Relaxed structures: Fm-3m Ag(111) on P63/mcm Sc5Ge3(0001)

7 cells of Ag(111) on 1 of Sc5Ge3(0001), with [2-31] along [11-20]; the film is strained by +3.8% and +3.8% in the plane and −2.8% along its normal. The learned potential PET-MAD placed the film on the substrate, for up to three pairs of terminations. DFT then relaxed up to 6 Å on each side of the interface, with the rest of the substrate held and the rest of the film rigid, and the same atoms of each slab alone.

The strained slab of Fm-3m Ag(111) alone (Ag35), relaxed in r2SCAN+rVV10:
35
Lattice="7.9262 0 0 -3.9631 6.8643 0 0 0 22.4" pbc="T T F"
Ag 7.906 0.007 6.648
Ag 5.08 0.991 6.644
Ag 2.247 1.97 6.646
Ag -0.589 2.953 6.645
Ag 4.509 3.933 6.646
Ag 1.679 4.914 6.646
Ag -1.15 5.899 6.645
Ag 3.381 0.663 8.919
Ag 0.549 1.639 8.918
Ag 5.644 2.623 8.919
Ag 2.814 3.606 8.919
Ag -0.019 4.579 8.92
Ag -2.845 5.568 8.92
Ag 2.245 6.546 8.92
Ag 1.68 0.331 11.196
Ag 6.775 1.311 11.196
Ag 3.944 2.292 11.196
Ag 1.114 3.272 11.196
Ag -1.717 4.253 11.196
Ag 3.378 5.234 11.196
Ag 0.547 6.214 11.196
Ag 7.905 0.006 13.476
Ag 5.075 0.987 13.476
Ag 2.244 1.967 13.476
Ag -0.587 2.948 13.476
Ag 4.508 3.929 13.476
Ag 1.678 4.909 13.476
Ag -1.153 5.89 13.476
Ag 3.378 0.658 15.756
Ag 0.547 1.639 15.756
Ag 5.642 2.62 15.756
Ag 2.812 3.6 15.756
Ag -0.019 4.581 15.756
Ag -2.85 5.561 15.756
Ag 2.245 6.542 15.756

The interface (Ag35Ge12Sc20), relaxed in r2SCAN+rVV10:
67
Lattice="7.9262 0 0 -3.9631 6.8643 0 0 0 35.84" pbc="T T F"
Sc 0 4.581 7.006
Ge 1.468 2.722 8.322
Ge -2.334 4.229 8.33
Ge 0.873 6.77 8.327
Sc 1.969 0.044 8.553
Sc 6.903 1.685 8.559
Sc 3.017 5.133 8.558
Sc 3.96 2.288 9.648
Sc 0.002 4.576 9.884
Ge 3.101 0.028 11.28
Sc 0.961 1.673 11.318
Ge 6.354 2.673 11.28
Ge 2.438 4.165 11.28
Sc -2.995 5.2 11.317
Sc 2.037 6.86 11.318
Sc 3.963 2.288 12.733
Sc 0 4.576 12.733
Sc 1.926 0.003 14.201
Ge 4.817 0.003 14.221
Sc -0.959 1.665 14.205
Ge 1.55 2.69 14.213
Ge -2.403 4.172 14.223
Sc 3.004 5.194 14.185
Sc 0.012 4.58 15.643
Sc 3.955 2.301 15.68
Ge 3.149 0.056 17.111
Sc 0.955 1.71 17.062
Ge 6.321 2.71 17.113
Sc -2.958 5.189 17.064
Sc 2.011 6.839 17.075
Ge 2.43 4.119 17.161
Ag 0 4.597 18.407
Sc 3.997 2.283 18.731
Ag 1.742 0.103 19.485
Ag 7.012 1.496 19.52
Ag 3.191 5.409 19.496
Ag 1.538 2.9 19.875
Ag -2.23 4.161 19.885
Ag 0.732 6.729 19.904
Ag 3.944 2.32 21.783
Ag 6.259 0.405 22.033
Ag 1.125 1.244 22.009
Ag -1.011 3.186 22.033
Ag 1.656 4.465 22.022
Ag 4.429 5.227 22.037
Ag -0.759 6.121 22.019
Ag 7.894 0.009 24.281
Ag 2.798 0.99 24.281
Ag 5.629 1.971 24.281
Ag 0.534 2.951 24.281
Ag 3.365 3.932 24.281
Ag -1.731 4.912 24.281
Ag 1.1 5.893 24.281
Ag 4.498 0.66 26.562
Ag -0.598 1.641 26.562
Ag 2.233 2.621 26.562
Ag 5.064 3.602 26.562
Ag -0.031 4.582 26.562
Ag 2.799 5.563 26.562
Ag -2.296 6.544 26.562
Ag 6.196 0.335 28.842
Ag 1.101 1.316 28.842
Ag 3.931 2.296 28.842
Ag -1.164 3.277 28.842
Ag 1.667 4.258 28.842
Ag 4.497 5.238 28.842
Ag -0.598 6.219 28.842

The interface (Ag35Ge12Sc20), relaxed in r2SCAN+rVV10:
67
Lattice="7.9262 0 0 -3.9631 6.8643 0 0 0 34.56" pbc="T T F"
Sc 3.968 2.29 6.549
Sc -0.002 4.581 6.548
Ge 4.763 0.001 7.826
Ge 1.585 2.742 7.823
Ge -2.378 4.123 7.829
Sc 1.927 0.001 8.181
Sc -0.96 1.669 8.184
Sc 3 5.195 8.185
Sc 3.963 2.288 9.439
Sc 0.001 4.576 9.438
Ge 3.107 0 10.911
Ge -1.552 2.69 10.91
Ge 2.412 4.175 10.911
Sc 6.011 0.001 10.98
Sc 0.961 1.663 10.977
Sc -3.002 5.205 10.977
Sc 3.969 2.28 12.388
Sc -0.007 4.574 12.402
Sc 6.962 1.664 13.841
Ge -2.401 4.164 13.849
Sc 2.994 5.182 13.832
Sc -2.041 6.858 13.837
Ge 0.848 6.855 13.848
Ge 1.553 2.695 13.858
Sc 3.966 2.281 15.386
Sc 0.002 4.576 15.48
Sc 0.977 1.702 16.603
Sc -2.979 5.174 16.589
Sc 2.007 6.856 16.598
Ge 3.119 0.017 16.692
Ge 6.346 2.68 16.686
Ge 2.431 4.147 16.689
Ag 3.958 2.282 18.635
Ag 1.647 0.186 18.966
Ag 6.92 1.321 18.97
Ag 1.171 3.35 19
Ag -1.668 4.168 18.995
Ag 3.316 5.32 18.972
Ag 0.471 6.194 18.997
Ag 5.076 1.049 21.154
Ag 2.306 1.963 21.164
Ag 4.501 3.907 21.172
Ag 0.008 0.021 21.252
Ag -0.524 2.953 21.263
Ag 1.677 4.962 21.267
Ag -1.155 5.859 21.262
Ag 3.395 0.669 23.496
Ag 0.564 1.65 23.496
Ag 5.659 2.631 23.496
Ag 2.828 3.611 23.496
Ag -0.002 4.592 23.496
Ag -2.833 5.572 23.496
Ag 2.262 6.553 23.496
Ag 1.694 0.345 25.776
Ag 6.789 1.325 25.776
Ag 3.959 2.306 25.776
Ag 1.128 3.287 25.776
Ag -1.703 4.267 25.776
Ag 3.392 5.248 25.776
Ag 0.562 6.229 25.776
Ag -0.003 0.017 28.056
Ag 5.092 0.997 28.056
Ag 2.262 1.978 28.056
Ag -0.569 2.958 28.056
Ag 4.526 3.939 28.056
Ag 1.696 4.92 28.056
Ag -1.135 5.9 28.056
